Relaxed structures: P-3m1 SnS2(0001) on P-3m1 Tm2O2S(0001)

7 cells of SnS2(0001) on 7 of Tm2O2S(0001), with [5-1-40] along [5-4-10]; the film is strained by +1.1% and +1.1% in the plane and −0.9% along its normal. The learned potential PET-MAD placed the film on the substrate, for up to three pairs of terminations. DFT then relaxed up to 6 Å on each side of the interface, with the rest of the substrate held and the rest of the film rigid, and the same atoms of each slab alone.

The interface (42 O, 77 S, 28 Sn and 42 Tm atoms), relaxed in r2SCAN+rVV10:
189
Lattice="-1.8527 9.627 0 -7.4109 -6.418 0 0 0 56" pbc="T T F"
O -7.411 -4.278 7.226
O -5.559 -1.069 7.226
O -1.853 -1.069 7.226
O -7.411 2.14 7.226
O -3.706 2.14 7.226
O -5.559 5.349 7.226
O -1.853 5.349 7.226
Tm -7.412 -2.139 7.848
Tm -3.707 -2.139 7.848
Tm -5.56 1.07 7.848
Tm -1.854 1.07 7.848
Tm -7.412 4.279 7.848
Tm -3.707 4.279 7.848
Tm -1.854 7.488 7.848
S -5.559 -3.208 9.747
S -7.412 0.001 9.747
S -3.707 0.001 9.747
S -0.001 0.001 9.747
S -5.559 3.21 9.747
S -1.854 3.21 9.747
S -3.707 6.419 9.747
Tm -7.413 -4.279 11.636
Tm -5.56 -1.07 11.636
Tm -1.855 -1.07 11.636
Tm -7.413 2.139 11.636
Tm -3.708 2.139 11.636
Tm -5.56 5.348 11.636
Tm -1.855 5.348 11.636
O -7.411 -2.139 12.256
O -3.705 -2.139 12.256
O -5.558 1.07 12.256
O -1.853 1.07 12.256
O -7.411 4.279 12.256
O -3.705 4.279 12.256
O -1.853 7.488 12.256
O -7.411 -4.279 13.929
O -5.558 -1.07 13.929
O -1.853 -1.07 13.929
O -7.411 2.139 13.929
O -3.705 2.139 13.929
O -5.558 5.348 13.929
O -1.853 5.348 13.929
Tm -7.411 -2.139 14.494
Tm -3.705 -2.139 14.494
Tm -5.558 1.07 14.494
Tm -1.853 1.07 14.494
Tm -7.411 4.279 14.494
Tm -3.705 4.279 14.494
Tm -1.853 7.488 14.494
S -5.558 -3.209 16.33
S -7.411 0 16.33
S -3.705 0 16.33
S 0 0 16.33
S -5.558 3.209 16.33
S -1.853 3.209 16.33
S -3.705 6.418 16.33
Tm -7.411 -4.279 18.165
Tm -5.558 -1.07 18.165
Tm -1.853 -1.07 18.165
Tm -7.411 2.139 18.165
Tm -3.705 2.139 18.165
Tm -5.558 5.348 18.165
Tm -1.853 5.348 18.165
O -7.411 -2.139 18.73
O -3.705 -2.139 18.73
O -5.558 1.07 18.73
O -1.853 1.07 18.73
O -7.411 4.279 18.73
O -3.705 4.279 18.73
O -1.853 7.488 18.73
O -7.411 -4.279 20.402
O -5.558 -1.069 20.401
O -1.854 -1.07 20.401
O -7.411 2.139 20.402
O -3.705 2.138 20.401
O -5.558 5.348 20.402
O -1.853 5.349 20.401
Tm -7.411 -2.139 20.965
Tm -3.705 -2.138 20.966
Tm -5.557 1.069 20.967
Tm -1.854 1.069 20.966
Tm -7.411 4.279 20.966
Tm -3.705 4.278 20.965
Tm -1.853 7.488 20.965
S -5.555 -3.202 22.803
S -7.41 -0.003 22.806
S -3.706 0.001 22.817
S -0.007 -0.001 22.802
S -5.554 3.203 22.804
S -1.856 3.211 22.805
S -3.704 6.42 22.805
Tm -7.413 -4.27 24.622
Tm -7.417 2.13 24.628
Tm -5.549 5.347 24.627
Tm -1.854 5.348 24.636
Tm -5.552 -1.074 24.669
Tm -1.852 -1.062 24.662
Tm -3.713 2.14 24.667
O -3.687 -2.151 25.231
O -7.405 -2.131 25.222
O -5.576 1.061 25.233
O -1.852 1.094 25.227
O -7.411 4.275 25.18
O -3.701 4.274 25.226
O -1.866 7.487 25.222
S -5.06 -1.567 28.158
S -1.583 -0.226 28.165
S -7.928 0.732 28.174
S -4.487 2.11 28.159
S -1.067 3.451 28.176
S -7.419 4.392 28.221
S -3.99 5.77 28.171
Sn -4.24 -3.558 29.649
Sn -7.149 -1.263 29.614
Sn -3.711 0.108 29.599
Sn -3.18 3.772 29.611
Sn -2.657 7.443 29.616
Sn -7.682 -4.933 29.659
Sn -6.622 2.399 29.652
S -6.36 -3.234 31.09
S -2.933 -1.868 31.072
S -5.811 0.419 31.072
S -2.394 1.772 31.073
S -8.75 2.697 31.091
S -5.284 4.075 31.087
S -1.857 5.458 31.061
S -5.037 -1.571 34.085
S -1.596 -0.196 34.085
S -7.948 0.721 34.085
S -4.508 2.097 34.085
S -1.067 3.472 34.085
S -7.419 4.389 34.085
S -3.978 5.764 34.085
Sn -7.686 -4.931 35.535
Sn -4.246 -3.556 35.535
Sn -7.157 -1.264 35.535
Sn -3.716 0.111 35.535
Sn -6.628 2.403 35.535
Sn -3.187 3.779 35.535
Sn -2.658 7.446 35.535
S -6.366 -3.249 36.984
S -2.925 -1.874 36.984
S -5.837 0.418 36.984
S -2.396 1.793 36.984
S -8.748 2.71 36.984
S -5.307 4.086 36.984
S -1.867 5.461 36.984
S -5.037 -1.571 39.962
S -1.596 -0.196 39.962
S -7.948 0.721 39.962
S -4.508 2.097 39.962
S -1.067 3.472 39.962
S -7.419 4.389 39.962
S -3.978 5.764 39.962
Sn -7.686 -4.931 41.411
Sn -4.246 -3.556 41.411
Sn -7.157 -1.264 41.411
Sn -3.716 0.111 41.411
Sn -6.628 2.403 41.411
Sn -3.187 3.779 41.411
Sn -2.658 7.446 41.411
S -6.366 -3.249 42.861
S -2.925 -1.874 42.861
S -5.837 0.418 42.861
S -2.396 1.793 42.861
S -8.748 2.71 42.861
S -5.307 4.086 42.861
S -1.867 5.461 42.861
S -5.043 -1.564 45.837
S -1.602 -0.189 45.837
S -7.954 0.728 45.837
S -4.513 2.103 45.837
S -1.072 3.479 45.837
S -7.425 4.396 45.837
S -3.984 5.771 45.837
Sn -7.689 -4.924 47.286
Sn -4.248 -3.549 47.286
Sn -7.16 -1.257 47.286
Sn -3.719 0.118 47.286
Sn -6.63 2.411 47.286
Sn -3.189 3.786 47.286
Sn -2.66 7.453 47.286
S -6.368 -3.243 48.736
S -2.927 -1.867 48.736
S -5.838 0.425 48.736
S -2.397 1.8 48.736
S -8.75 2.717 48.736
S -5.309 4.092 48.736
S -1.868 5.468 48.736

The strained slab of P-3m1 SnS2(0001) alone (56 S and 28 Sn atoms), relaxed in r2SCAN+rVV10:
84
Lattice="-1.8527 9.627 0 -7.4109 -6.418 0 0 0 33.6" pbc="T T F"
S -5.033 -1.567 6.537
S -1.592 -0.192 6.536
S -7.945 0.725 6.535
S -4.503 2.102 6.534
S -1.063 3.476 6.538
S -7.414 4.393 6.537
S -3.974 5.769 6.534
Sn -7.678 -4.929 7.984
Sn -4.237 -3.553 7.984
Sn -7.149 -1.26 7.984
Sn -3.709 0.115 7.984
Sn -6.62 2.405 7.984
Sn -3.18 3.783 7.984
Sn -2.65 7.449 7.984
S -6.355 -3.249 9.432
S -2.916 -1.871 9.432
S -5.826 0.42 9.434
S -2.386 1.795 9.432
S -8.738 2.711 9.434
S -5.3 4.086 9.433
S -1.856 5.461 9.434
S -5.034 -1.567 12.415
S -1.594 -0.192 12.415
S -7.946 0.725 12.415
S -4.505 2.1 12.415
S -1.064 3.475 12.415
S -7.417 4.392 12.415
S -3.976 5.768 12.415
Sn -7.684 -4.928 13.864
Sn -4.243 -3.553 13.864
Sn -7.155 -1.26 13.864
Sn -3.714 0.115 13.864
Sn -6.625 2.407 13.864
Sn -3.185 3.782 13.864
Sn -2.655 7.45 13.864
S -6.364 -3.246 15.314
S -2.923 -1.871 15.314
S -5.834 0.422 15.314
S -2.394 1.797 15.314
S -8.746 2.714 15.314
S -5.305 4.089 15.314
S -1.864 5.464 15.314
S -5.034 -1.567 18.291
S -1.594 -0.192 18.291
S -7.946 0.725 18.291
S -4.505 2.1 18.291
S -1.064 3.475 18.291
S -7.417 4.392 18.291
S -3.976 5.768 18.291
Sn -7.684 -4.928 19.741
Sn -4.243 -3.553 19.741
Sn -7.155 -1.26 19.741
Sn -3.714 0.115 19.741
Sn -6.625 2.407 19.741
Sn -3.185 3.782 19.741
Sn -2.655 7.45 19.741
S -6.364 -3.246 21.19
S -2.923 -1.871 21.19
S -5.834 0.422 21.19
S -2.394 1.797 21.19
S -8.746 2.714 21.19
S -5.305 4.089 21.19
S -1.864 5.464 21.19
S -5.04 -1.56 24.167
S -1.599 -0.185 24.167
S -7.952 0.732 24.167
S -4.511 2.107 24.167
S -1.07 3.482 24.167
S -7.422 4.399 24.167
S -3.981 5.774 24.167
Sn -7.686 -4.921 25.616
Sn -4.246 -3.545 25.616
Sn -7.157 -1.253 25.616
Sn -3.716 0.122 25.616
Sn -6.628 2.414 25.616
Sn -3.187 3.789 25.616
Sn -2.658 7.457 25.616
S -6.365 -3.239 27.066
S -2.925 -1.864 27.066
S -5.836 0.428 27.066
S -2.395 1.804 27.066
S -8.747 2.721 27.066
S -5.307 4.096 27.066
S -1.866 5.471 27.066
